Relaxed crystal structures

Ag2Zn(CO3)2 (R-3), relaxed in r2SCAN:
{"group": "R-3", "cell": {"a": 4.953, "c": 17.219}, "sites": [["Ag", "6c", 0, 0, 0.1934], ["Zn", "3a", 0, 0, 0], ["C", "6c", 0, 0, 0.4037], ["O", "18f", 0.0581, 0.2841, 0.5949]]}

Pb2ZnWO6 (R-3), relaxed in r2SCAN:
{"group": "R-3", "cell": {"a": 5.681, "c": 13.711}, "sites": [["Pb", "6c", 0, 0, 0.2516], ["Zn", "3a", 0, 0, 0], ["W", "3b", 0, 0, 0.5], ["O", "18f", 0.2263, 0.3519, 0.0858]]}

Tl2HgZnF6 (R-3), relaxed in r2SCAN:
{"group": "R-3", "cell": {"a": 6.135, "c": 14.67}, "sites": [["Tl", "6c", 0, 0, 0.2478], ["Zn", "3a", 0, 0, 0], ["Hg", "3b", 0, 0, 0.5], ["F", "18f", 0.189, 0.3075, 0.0802]]}

Pb2ZnF6 (R-3), relaxed in r2SCAN:
{"group": "R-3", "cell": {"a": 6.218, "c": 13.45}, "sites": [["Pb", "6c", 0, 0, 0.2342], ["Zn", "3a", 0, 0, 0], ["F", "18f", 0.2369, 0.2639, 0.0946]]}

Sr2ZnF6 (R-3), relaxed in r2SCAN:
{"group": "R-3", "cell": {"a": 5.969, "c": 12.342}, "sites": [["Sr", "6c", 0, 0, 0.2635], ["Zn", "3a", 0, 0, 0], ["F", "18f", 0.2517, 0.3103, 0.085]]}

Hg2ZnWO6 (R-3), relaxed in r2SCAN:
{"group": "R-3", "cell": {"a": 5.473, "c": 13.863}, "sites": [["Hg", "6c", 0, 0, 0.2551], ["Zn", "3a", 0, 0, 0], ["W", "3b", 0, 0, 0.5], ["O", "18f", 0.2711, 0.3524, 0.0863]]}
